Relaxed structures from a DFT study of Zn on Si's site next to a vacancy of Si in Si (Fd-3m)

They can include metastable forms and reference structures, such as a clean host or a free molecule. Learned potentials proposed many of the starting structures, and made any amorphous part.

A periodic cell (Si254Zn, charge -1, net moment 1 μB), relaxed in HSE06:
255
Lattice="-10.8781 10.8781 10.8781 10.8781 -10.8781 10.8781 10.8781 10.8781 -10.8781" pbc="T T T"
Si 9.522 9.524 -9.518
Si 10.88 8.161 -8.158
Si 8.159 10.881 -8.155
Si 9.519 6.802 -6.796
Si 6.8 9.519 -6.795
Si 10.878 5.443 -5.434
Si 8.161 8.162 -5.432
Si 5.459 10.882 -5.419
Si 14.957 4.085 -4.075
Si 6.797 6.797 -4.08
Si 12.238 6.807 -4.07
Si 4.082 9.518 -4.079
Si 9.523 9.522 -4.067
Si 4.085 14.97 -4.084
Si 6.832 12.237 -4.045
Si 10.874 2.72 -2.719
Si 16.316 2.722 -2.718
Si 8.159 5.44 -2.719
Si 13.596 5.449 -2.711
Si 5.442 8.161 -2.719
Si 10.882 8.174 -2.702
Si 2.722 10.879 -2.72
Si 8.213 10.884 -2.662
Si 5.449 13.605 -2.717
Si 14.955 1.36 -1.358
Si 6.795 4.075 -1.367
Si 12.234 4.082 -1.357
Si 4.078 6.795 -1.365
Si 9.519 6.803 -1.357
Si 6.806 9.52 -1.355
Si 4.083 12.242 -1.362
Si 0.003 0.003 -0.003
Si 16.313 0.001 0.005
Si 2.719 2.717 -0.004
Si 8.156 2.718 -0.004
Si 13.598 2.723 0.002
Si 5.437 5.436 -0.003
Si 10.88 5.447 0.005
Si 2.718 8.156 -0.002
Si 8.159 8.16 0.004
Si -0.001 10.876 0
Si 5.442 10.882 0.002
Si 2.72 13.606 -0.009
Si 0.002 16.319 -0.001
Si 14.954 -1.363 1.362
Si 1.356 1.364 1.361
Si 6.797 1.356 1.356
Si 12.235 1.358 1.355
Si 17.675 1.363 1.363
Si 4.076 4.077 1.359
Si 9.517 4.08 1.357
Si 14.954 4.087 1.365
Si 1.356 6.798 1.361
Si 6.797 6.796 1.36
Si 12.226 6.821 1.366
Si -1.365 9.52 1.364
Si 4.079 9.518 1.358
Si 9.528 9.508 1.369
Si 1.361 12.24 1.357
Si 6.81 12.232 1.366
Si -1.358 14.959 1.359
Si 4.083 14.96 1.355
Si 1.363 17.68 1.357
Si 16.317 -2.721 2.722
Si 2.722 -0.005 2.718
Si 8.159 -0.004 2.716
Si 13.599 0.001 2.724
Si -0.012 2.73 2.721
Si 5.434 2.714 2.719
Si 10.88 2.722 2.717
Si 16.318 2.726 2.725
Si 2.715 5.436 2.722
Si 8.151 5.433 2.72
Si 13.592 5.456 2.716
Si -0.005 8.156 2.724
Si 5.436 8.157 2.721
Si 10.867 8.166 2.746
Si 2.717 10.875 2.722
Si 8.164 10.867 2.727
Si -0.001 13.597 2.721
Si 5.442 13.596 2.716
Si -2.719 16.32 2.719
Si 2.722 16.318 2.718
Si 4.082 -4.079 4.08
Si 1.359 -1.358 4.083
Si 6.8 -1.364 4.079
Si 12.237 -1.364 4.078
Si -1.362 1.365 4.086
Si 4.075 1.357 4.083
Si 9.521 1.359 4.074
Si 14.967 1.361 4.09
Si -4.085 4.092 4.088
Si 1.354 4.079 4.086
Si 6.792 4.074 4.079
Si 12.241 4.086 4.076
Si -1.371 6.801 4.088
Si 4.076 6.797 4.081
Si 9.51 6.791 4.082
Si 1.358 9.51 4.088
Si 6.796 9.515 4.082
Si -1.365 12.234 4.077
Si 4.079 12.24 4.079
Si 1.36 14.96 4.081
Si 2.722 -2.717 5.443
Si 8.161 -2.727 5.435
Si 13.6 -2.723 5.437
Si 0.003 0.005 5.448
Si 5.439 -0.003 5.441
Si 10.879 -0.001 5.438
Si 2.715 2.716 5.447
Si 8.162 2.719 5.435
Si 13.602 2.726 5.439
Si 5.434 5.437 5.441
Si 10.878 5.444 5.438
Si -2.743 8.17 5.427
Si 8.155 8.155 5.443
Si 10.872 10.85 5.427
Si -0.005 10.874 5.441
Si 5.436 10.877 5.44
Si -2.728 13.596 5.434
Si 2.718 13.6 5.442
Si -2.715 2.728 5.453
Si -0.007 5.434 5.453
Si 2.714 8.143 5.455
Si -4.135 12.231 6.741
Si 6.797 -4.078 6.801
Si 12.238 -4.09 6.79
Si 4.075 -1.354 6.809
Si 9.518 -1.363 6.797
Si 1.363 1.356 6.817
Si 6.803 1.36 6.795
Si 12.241 1.362 6.796
Si -1.344 4.064 6.829
Si 4.078 4.078 6.804
Si 9.522 4.081 6.797
Si -4.082 6.801 6.797
Si 1.362 6.771 6.827
Si 6.795 6.797 6.8
Si 12.241 6.845 6.752
Si -1.371 9.51 6.796
Si 4.076 9.517 6.8
Si 9.512 9.516 6.804
Si 1.356 12.236 6.799
Si 6.799 12.237 6.799
Si -1.364 14.955 6.798
Si 13.597 -5.448 8.149
Si 13.593 5.467 8.13
Si -5.456 8.174 8.128
Si -2.754 10.879 8.124
Si -5.445 13.593 8.147
Si 8.159 -5.44 8.156
Si 5.436 -2.716 8.164
Si 10.877 -2.726 8.155
Si 2.727 0.006 8.184
Si 8.157 0 8.158
Si 0.022 2.705 8.207
Si 5.443 2.722 8.154
Si 10.88 2.721 8.157
Si -2.718 5.437 8.161
Si 2.715 5.393 8.205
Si 8.161 5.44 8.157
Si -0.007 8.145 8.163
Si 5.434 8.157 8.16
Si 10.878 8.159 8.153
Si 2.715 10.876 8.161
Si 8.153 10.877 8.162
Si 9.517 -9.515 9.516
Si 6.795 -6.792 9.522
Si 12.234 -6.802 9.515
Si 4.072 -4.061 9.535
Si 9.513 -4.078 9.521
Si 6.793 -1.355 9.524
Si 12.238 -1.362 9.515
Si 4.084 1.387 9.531
Si 9.52 1.361 9.517
Si -4.057 4.067 9.53
Si 6.801 4.083 9.515
Si 12.242 4.095 9.502
Si -6.793 6.804 9.505
Si -1.345 6.769 9.533
Si 4.078 6.794 9.519
Si 9.522 6.801 9.517
Si -4.085 9.51 9.504
Si 1.354 9.512 9.518
Si 6.794 9.519 9.522
Si -6.803 12.232 9.51
Si -1.381 12.233 9.498
Si 1.356 -1.338 9.556
Si -1.259 1.325 9.627
Si 1.415 3.985 9.614
Si 8.156 -8.154 10.879
Si 5.433 -5.427 10.883
Si 10.874 -5.439 10.877
Si 2.715 -2.682 10.9
Si 8.149 -2.714 10.88
Si 5.424 0.014 10.873
Si -2.686 2.702 10.893
Si 8.16 2.722 10.876
Si -5.429 5.436 10.87
Si 0.023 5.393 10.891
Si 5.446 5.446 10.876
Si -2.716 8.145 10.869
Si -8.155 8.159 10.872
Si 2.715 8.151 10.881
Si 8.163 8.163 10.878
Si -5.439 10.873 10.871
Si -0.011 10.877 10.868
Si 2.714 2.567 11.038
Si 0.144 0.016 11.071
Si 9.497 -6.778 12.242
Si 6.741 -4.02 12.245
Si 6.792 1.37 12.23
Si 4.089 4.071 12.212
Si -4.045 6.763 12.238
Si 1.364 6.781 12.242
Si 6.804 6.804 12.237
Si -6.789 9.507 12.237
Si -1.362 9.511 12.233
Si 3.93 -1.171 12.255
Si -1.257 3.97 12.269
Zn 2.039 0.678 12.92
Si 8.123 -5.404 13.597
Si 5.335 -2.611 13.567
Si 8.146 0.006 13.592
Si 0.149 2.53 13.58
Si 5.428 2.729 13.589
Si -2.663 5.38 13.591
Si 2.73 5.417 13.591
Si -5.419 8.138 13.593
Si 0.002 8.151 13.592
Si 1.363 -1.207 14.796
Si 3.934 1.343 14.765
Si 4.055 -4.033 14.945
Si 6.764 -1.343 14.942
Si 1.363 4.042 14.936
Si -1.346 1.345 14.962
Si -4.071 4.074 14.955
Si 6.797 4.078 14.953
Si -1.355 6.786 14.953
Si 4.076 6.791 14.953
Si 2.663 -2.625 16.221
Si 5.337 0.035 16.209
Si 5.423 -5.41 16.303
Si -2.715 2.714 16.312
Si 2.722 2.697 16.28
Si -5.435 5.438 16.315
Si 0.005 5.42 16.3
Si 5.437 5.434 16.315
Si 4.056 -1.346 17.628
Si 1.351 1.353 17.652
Si -1.358 4.076 17.671
Si 4.074 4.064 17.66
Si 2.714 0.003 19.018
Si 0.003 2.714 19.027
Si 1.363 -1.357 20.389

A periodic cell (Si254Zn, charge -2, net moment 2 μB), relaxed in r2SCAN:
255
Lattice="-10.8885 10.8885 10.8885 10.8885 -10.8885 10.8885 10.8885 10.8885 -10.8885" pbc="T T T"
Si 9.53 9.531 -9.528
Si 10.892 8.169 -8.166
Si 8.167 10.891 -8.163
Si 9.529 6.808 -6.806
Si 6.805 9.527 -6.803
Si 8.168 8.17 -5.44
Si 5.461 10.893 -5.426
Si 6.803 6.804 -4.085
Si 12.247 6.802 -4.084
Si 4.085 9.527 -4.083
Si 9.53 9.528 -4.074
Si 6.837 12.246 -4.051
Si 4.092 14.986 -4.087
Si 10.886 2.722 -2.722
Si 16.33 2.722 -2.718
Si 2.723 5.447 -2.722
Si 8.166 5.445 -2.721
Si 13.611 5.444 -2.725
Si 5.448 8.17 -2.72
Si 10.894 8.168 -2.721
Si 2.725 10.891 -2.721
Si 8.221 10.898 -2.667
Si 5.458 13.619 -2.718
Si 14.967 1.362 -1.358
Si 6.802 4.078 -1.366
Si 12.246 4.086 -1.36
Si 4.082 6.808 -1.359
Si 9.526 6.809 -1.362
Si 14.964 6.808 -1.357
Si 1.36 9.531 -1.358
Si 6.814 9.528 -1.359
Si 4.09 12.254 -1.362
Si 12.235 9.525 -1.341
Si 16.329 0 0.004
Si 2.721 2.719 -0.005
Si 8.166 2.722 -0.002
Si 13.609 2.727 0.003
Si 5.441 5.44 0
Si 10.892 5.455 0.004
Si 2.722 8.169 0.004
Si 8.167 8.168 0.006
Si -0.005 10.889 0.003
Si 5.453 10.893 0.003
Si 2.723 13.619 -0.009
Si 9.547 9.524 1.347
Si 1.358 1.364 1.362
Si 6.803 1.358 1.358
Si 12.246 1.361 1.358
Si 17.692 1.364 1.364
Si 4.078 4.079 1.361
Si 9.528 4.086 1.358
Si 14.968 4.093 1.367
Si 1.357 6.806 1.364
Si 6.803 6.802 1.359
Si 12.245 6.832 1.358
Si 4.087 9.53 1.361
Si 6.825 12.244 1.367
Si 1.361 12.252 1.358
Si 4.09 14.972 1.356
Si 1.363 17.695 1.358
Si 16.331 -2.725 2.725
Si 2.725 -0.003 2.721
Si 8.167 -0.003 2.719
Si 13.613 0.001 2.725
Si -0.01 2.731 2.723
Si 5.441 2.718 2.723
Si 10.891 2.727 2.722
Si 16.333 2.73 2.727
Si 2.719 5.443 2.725
Si 8.163 5.443 2.724
Si 13.605 5.466 2.717
Si -0.008 8.165 2.727
Si 5.447 8.167 2.725
Si 10.885 8.188 2.736
Si 2.721 10.885 2.725
Si 8.193 10.885 2.725
Si -0.005 13.607 2.721
Si 5.453 13.608 2.717
Si -2.722 16.336 2.724
Si 2.725 16.331 2.72
Si 4.085 -4.083 4.084
Si 1.361 -1.358 4.087
Si 6.805 -1.363 4.083
Si 12.249 -1.365 4.08
Si -1.363 1.366 4.09
Si 4.079 1.36 4.088
Si 9.53 1.362 4.079
Si 14.98 1.362 4.092
Si -4.088 4.098 4.092
Si 1.356 4.084 4.09
Si 6.802 4.081 4.083
Si 12.254 4.093 4.08
Si -1.376 6.809 4.092
Si 4.083 6.805 4.085
Si 9.53 6.808 4.077
Si 1.359 9.518 4.092
Si 6.815 9.532 4.079
Si -1.371 12.244 4.081
Si 4.087 12.249 4.08
Si 1.36 14.968 4.079
Si 2.724 -2.721 5.448
Si 8.168 -2.727 5.44
Si 13.612 -2.725 5.443
Si 5.443 -0.003 5.447
Si 10.892 -0.001 5.441
Si 8.169 2.722 5.442
Si 13.615 2.73 5.446
Si 5.44 5.442 5.448
Si 10.889 5.454 5.441
Si -2.756 8.184 5.426
Si 8.17 8.166 5.444
Si -0.008 10.884 5.446
Si 5.447 10.886 5.443
Si 10.886 10.875 5.422
Si -2.733 13.609 5.441
Si 2.722 13.607 5.442
Si 8.167 13.604 5.442
Si -5.445 16.328 5.444
Si -0.001 16.329 5.442
Si 0.002 0.005 5.453
Si -2.719 2.731 5.459
Si 2.716 2.719 5.454
Si -0.009 5.44 5.459
Si 2.717 8.149 5.462
Si 6.803 -4.082 6.807
Si 12.247 -4.082 6.809
Si 4.078 -1.357 6.816
Si 9.528 -1.361 6.802
Si 1.365 1.356 6.826
Si 6.808 1.363 6.804
Si 12.252 1.364 6.804
Si -1.344 4.065 6.839
Si 4.082 4.081 6.814
Si 9.531 4.088 6.803
Si -4.086 6.808 6.803
Si 1.364 6.774 6.836
Si 6.806 6.807 6.804
Si 12.259 6.86 6.751
Si -1.376 9.518 6.801
Si 4.083 9.526 6.805
Si 9.53 9.534 6.803
Si -4.139 12.239 6.751
Si 1.357 12.247 6.804
Si 6.803 12.252 6.809
Si -1.367 14.967 6.803
Si 4.082 14.97 6.803
Si 13.607 5.475 8.135
Si -5.463 8.184 8.133
Si -2.754 10.892 8.135
Si 8.166 -5.445 8.166
Si 5.443 -2.722 8.171
Si 10.887 -2.72 8.17
Si 2.725 -0.003 8.193
Si 8.166 -0.001 8.164
Si 0.02 2.701 8.22
Si 5.441 2.716 8.168
Si 10.888 2.724 8.166
Si -2.72 5.441 8.169
Si 2.712 5.39 8.22
Si 8.166 5.444 8.167
Si -0.01 8.152 8.171
Si 5.44 8.162 8.168
Si 10.89 8.17 8.157
Si 2.719 10.885 8.168
Si 8.163 10.887 8.167
Si -5.448 13.609 8.157
Si 9.528 -9.525 9.524
Si 6.802 -6.8 9.532
Si 12.246 -6.806 9.524
Si 9.522 -4.08 9.532
Si 6.802 -1.354 9.531
Si 4.085 1.376 9.548
Si 9.524 1.364 9.528
Si -4.05 4.065 9.545
Si 6.801 4.084 9.526
Si 12.254 4.101 9.51
Si -6.796 6.809 9.513
Si -1.344 6.772 9.545
Si 4.082 6.796 9.53
Si 9.532 6.808 9.523
Si -4.088 9.518 9.513
Si 1.356 9.52 9.526
Si 6.802 9.528 9.529
Si -6.809 12.244 9.518
Si -1.379 12.245 9.51
Si -1.252 1.305 9.637
Si 1.417 3.975 9.636
Si 8.166 -8.164 10.888
Si 5.44 -5.434 10.89
Si 10.885 -5.444 10.888
Si 2.734 -2.7 10.887
Si 8.156 -2.719 10.89
Si 5.421 -0.012 10.887
Si -2.669 2.701 10.909
Si 8.156 2.718 10.892
Si -5.43 5.44 10.88
Si 0.02 5.39 10.909
Si 5.441 5.443 10.894
Si 10.888 5.444 10.886
Si -8.162 8.164 10.881
Si -2.718 8.152 10.88
Si 2.716 8.157 10.891
Si 8.169 8.169 10.888
Si -10.886 10.889 10.884
Si -5.443 10.883 10.881
Si -0.01 10.887 10.88
Si 0.179 0.008 11.068
Si 2.712 2.544 11.067
Si 6.779 1.365 12.246
Si 4.085 4.062 12.235
Si 9.524 4.082 12.247
Si 6.808 6.806 12.247
Si -6.797 9.518 12.248
Si -1.363 9.52 12.245
Si 9.509 -6.788 12.254
Si 6.75 -4.028 12.26
Si 9.517 -1.358 12.255
Si 3.902 -1.18 12.261
Si -1.252 3.973 12.305
Si -4.052 6.773 12.253
Si 1.366 6.784 12.255
Si 4.079 9.523 12.25
Zn 2.027 0.689 12.922
Si 8.134 -5.413 13.607
Si 5.334 -2.612 13.555
Si 8.145 0.005 13.605
Si 0.179 2.543 13.602
Si 5.422 2.725 13.623
Si -2.668 5.389 13.601
Si 2.725 5.417 13.614
Si -5.427 8.148 13.606
Si 0.002 8.157 13.605
Si 1.37 -1.181 14.791
Si 3.902 1.35 14.789
Si 4.062 -4.029 14.951
Si 6.751 -1.34 14.951
Si -1.341 1.375 14.975
Si -4.074 4.08 14.971
Si 1.346 4.063 14.974
Si 6.802 4.08 14.965
Si -1.359 6.796 14.971
Si 4.078 6.795 14.967
Si 2.665 -2.613 16.223
Si 5.334 0.056 16.222
Si 5.426 -5.411 16.315
Si 2.734 2.723 16.31
Si -5.44 5.442 16.329
Si 0.006 5.442 16.33
Si 4.062 -1.341 17.639
Si 1.357 1.364 17.667
Si -1.363 4.084 17.69
Si 4.075 4.079 17.691
Si 2.716 0.005 19.034
Si 0.003 2.718 19.044
Si 1.366 -1.358 20.407

A periodic cell (Si254Zn, charge -2), relaxed in r2SCAN:
255
Lattice="-10.8885 10.8885 10.8885 10.8885 -10.8885 10.8885 10.8885 10.8885 -10.8885" pbc="T T T"
Si 9.541 9.541 -9.535
Si 10.9 8.179 -8.168
Si 8.173 10.893 -8.169
Si 9.542 6.818 -6.807
Si 6.809 9.53 -6.807
Si 8.171 8.17 -5.442
Si 5.447 16.327 -5.442
Si 14.967 4.114 -4.053
Si 6.802 6.804 -4.087
Si 12.249 6.799 -4.085
Si 9.531 9.526 -4.072
Si 6.806 12.247 -4.083
Si 4.085 14.969 -4.08
Si 16.328 2.733 -2.709
Si 8.164 5.441 -2.726
Si 13.612 5.491 -2.674
Si 5.441 8.165 -2.726
Si 10.899 8.153 -2.723
Si 2.722 10.888 -2.722
Si 8.168 10.894 -2.716
Si 5.449 13.61 -2.718
Si 14.97 1.364 -1.357
Si 6.795 4.076 -1.374
Si 12.249 4.083 -1.361
Si 4.076 6.782 -1.386
Si 9.522 6.8 -1.364
Si 1.358 9.53 -1.356
Si 6.802 9.522 -1.363
Si 4.085 12.248 -1.36
Si 12.231 9.507 -1.341
Si 9.545 12.212 -1.329
Si 2.714 2.717 -0.017
Si 8.159 2.718 -0.007
Si 13.611 2.725 0.004
Si 5.428 5.428 -0.008
Si 10.885 5.436 -0.006
Si 8.14 8.141 0.002
Si 2.723 8.154 -0.012
Si 10.885 10.825 0.028
Si -0.003 10.889 0.005
Si 5.447 10.888 0.002
Si 2.724 13.615 -0.003
Si 9.505 9.483 1.348
Si 4.077 -1.354 1.355
Si 1.35 1.373 1.354
Si 6.798 1.356 1.355
Si 12.248 1.36 1.359
Si 17.702 1.365 1.352
Si 4.07 4.07 1.354
Si 9.52 4.078 1.356
Si 14.968 4.091 1.368
Si 1.358 6.798 1.353
Si 6.783 6.783 1.355
Si 12.227 6.803 1.358
Si -1.369 9.532 1.369
Si 4.083 9.522 1.356
Si 6.812 12.248 1.365
Si 1.362 12.252 1.359
Si -1.356 14.979 1.356
Si 4.087 14.978 1.358
Si 1.366 17.701 1.355
Si 5.439 -2.716 2.72
Si 16.336 -2.72 2.721
Si 2.714 0.009 2.72
Si 8.161 -0.003 2.721
Si 13.608 -0.001 2.721
Si -0.016 2.738 2.72
Si 5.433 2.712 2.72
Si 10.888 2.721 2.72
Si 16.338 2.724 2.717
Si 2.719 5.439 2.72
Si 8.148 5.427 2.72
Si 13.605 5.455 2.722
Si 10.861 8.134 2.729
Si -0.002 8.162 2.718
Si 5.443 8.164 2.722
Si 2.724 10.892 2.722
Si 8.181 10.883 2.714
Si 0.001 13.612 2.72
Si 5.449 13.616 2.723
Si 2.725 16.339 2.721
Si -2.704 16.352 2.72
Si 4.085 -4.078 4.09
Si 9.527 -4.089 4.092
Si 1.366 -1.355 4.09
Si 6.8 -1.362 4.09
Si 12.239 -1.362 4.089
Si -1.357 1.362 4.088
Si 4.077 1.357 4.09
Si 9.528 1.359 4.079
Si 14.973 1.361 4.078
Si -4.079 4.083 4.086
Si 1.36 4.08 4.088
Si 6.794 4.07 4.082
Si 12.249 4.085 4.08
Si -1.361 6.802 4.087
Si 4.082 6.802 4.082
Si 9.505 6.784 4.08
Si 14.969 6.802 4.103
Si -4.081 9.532 4.103
Si 1.361 9.527 4.078
Si 6.81 9.533 4.076
Si -1.363 12.25 4.08
Si 4.085 12.261 4.088
Si -4.062 14.995 4.079
Si 1.364 14.972 4.079
Si 10.907 -5.444 5.45
Si 13.606 -2.724 5.443
Si 16.333 0.002 5.442
Si 8.17 2.717 5.44
Si 13.611 2.722 5.441
Si 5.442 5.44 5.447
Si 10.884 5.443 5.441
Si -2.717 8.165 5.446
Si 2.721 8.167 5.441
Si 8.17 8.167 5.437
Si 13.575 8.19 5.381
Si 0 10.888 5.441
Si 5.448 10.894 5.443
Si -2.721 13.616 5.441
Si 8.169 13.593 5.449
Si 0.006 16.33 5.44
Si 5.447 -5.437 5.457
Si 2.726 -2.717 5.456
Si 8.16 -2.724 5.457
Si 0.005 0.003 5.456
Si 5.439 -0.003 5.456
Si 10.871 -0.003 5.459
Si -2.715 2.724 5.451
Si 2.719 2.719 5.456
Si -0.001 5.439 5.451
Si 2.726 13.628 5.458
Si 9.591 9.541 6.725
Si 6.79 -4.067 6.834
Si 12.241 -4.076 6.815
Si 9.497 -1.356 6.837
Si 14.969 -1.362 6.801
Si 4.072 -1.349 6.833
Si 1.364 1.358 6.829
Si 6.812 1.362 6.804
Si 12.249 1.36 6.803
Si -1.348 4.071 6.827
Si 4.085 4.081 6.817
Si 9.529 4.081 6.802
Si -4.078 6.801 6.806
Si 1.364 6.806 6.805
Si 6.808 6.81 6.801
Si 12.254 6.82 6.781
Si -1.358 9.526 6.808
Si 4.086 9.531 6.8
Si -4.097 12.246 6.781
Si 1.363 12.25 6.803
Si 6.799 12.259 6.814
Si -1.359 14.97 6.802
Si 13.614 -5.477 8.122
Si -5.456 8.179 8.133
Si 10.891 8.174 8.142
Si 8.203 10.886 8.12
Si -5.451 13.609 8.142
Si 8.166 -5.442 8.167
Si 5.425 -2.702 8.213
Si 10.878 -2.716 8.18
Si 2.717 0.005 8.21
Si 8.119 -0.001 8.216
Si 0.011 2.712 8.206
Si 5.458 2.712 8.166
Si 10.889 2.72 8.165
Si -2.718 5.441 8.172
Si 2.717 5.444 8.173
Si 8.17 5.447 8.163
Si 13.607 5.453 8.152
Si 0.001 8.163 8.17
Si 5.447 8.171 8.162
Si -2.73 10.893 8.152
Si 2.724 10.89 8.166
Si 0.003 13.61 8.164
Si 6.794 -6.783 9.539
Si 12.244 -6.817 9.498
Si 9.505 -4.071 9.54
Si 4.103 1.379 9.548
Si 9.527 1.362 9.528
Si -4.071 4.075 9.537
Si 6.811 4.089 9.525
Si 12.253 4.088 9.52
Si -6.802 6.812 9.511
Si -1.352 6.794 9.537
Si 4.09 6.809 9.526
Si 9.535 6.816 9.514
Si -4.089 9.525 9.511
Si 1.363 9.526 9.528
Si 6.831 9.535 9.501
Si -6.812 12.245 9.504
Si -1.365 12.247 9.521
Si 4.046 -3.997 9.622
Si 6.718 -1.323 9.624
Si 1.399 4.068 9.559
Si 8.171 -8.159 10.873
Si 5.427 -5.412 10.904
Si 10.882 -5.447 10.873
Si 8.134 -2.704 10.905
Si -2.702 2.715 10.899
Si 2.787 2.727 10.916
Si 8.172 2.725 10.884
Si -5.442 5.449 10.88
Si 0.008 5.426 10.899
Si 5.47 5.471 10.891
Si 10.893 5.451 10.881
Si -8.166 8.173 10.874
Si -2.727 8.165 10.88
Si 2.723 8.164 10.89
Si 8.184 8.183 10.88
Si -5.45 10.888 10.874
Si -0.003 10.888 10.886
Si 5.458 10.888 10.876
Si 2.709 -2.587 11.045
Si 5.305 0.012 11.049
Si 9.502 -6.78 12.247
Zn 1.289 1.435 12.154
Si 6.804 1.383 12.249
Si 4.128 4.106 12.237
Si 6.828 6.829 12.243
Si -1.366 9.524 12.247
Si 4.09 9.529 12.244
Si 6.729 -4.007 12.278
Si -1.342 4.065 12.28
Si -4.087 6.809 12.25
Si 1.363 6.8 12.254
Si 3.775 -1.061 12.679
Si 8.125 -5.403 13.609
Si 8.155 0.006 13.611
Si 5.475 2.751 13.621
Si -2.721 5.445 13.607
Si 2.728 5.431 13.603
Si -0.005 8.163 13.611
Si 5.337 -2.615 13.651
Si 0.013 2.711 13.653
Si 1.527 -1.367 14.685
Si 4.083 1.2 14.689
Si -1.349 1.357 14.975
Si -4.076 4.084 14.98
Si 1.366 4.073 14.976
Si 4.078 6.802 14.964
Si 0.115 -0.053 16.176
Si 2.777 2.614 16.18
Si 5.42 0.04 16.269
Si 5.445 5.442 16.326
Si 4.078 -1.354 17.632
Si 1.39 1.335 17.603
Si 4.07 4.024 17.617
Si -1.359 4.083 17.685
Si 2.726 -0.003 19.013
Si 0.024 2.699 18.999
Si 1.367 -1.353 20.392
Si -1.348 1.368 20.386
Si 0.006 0.009 21.759
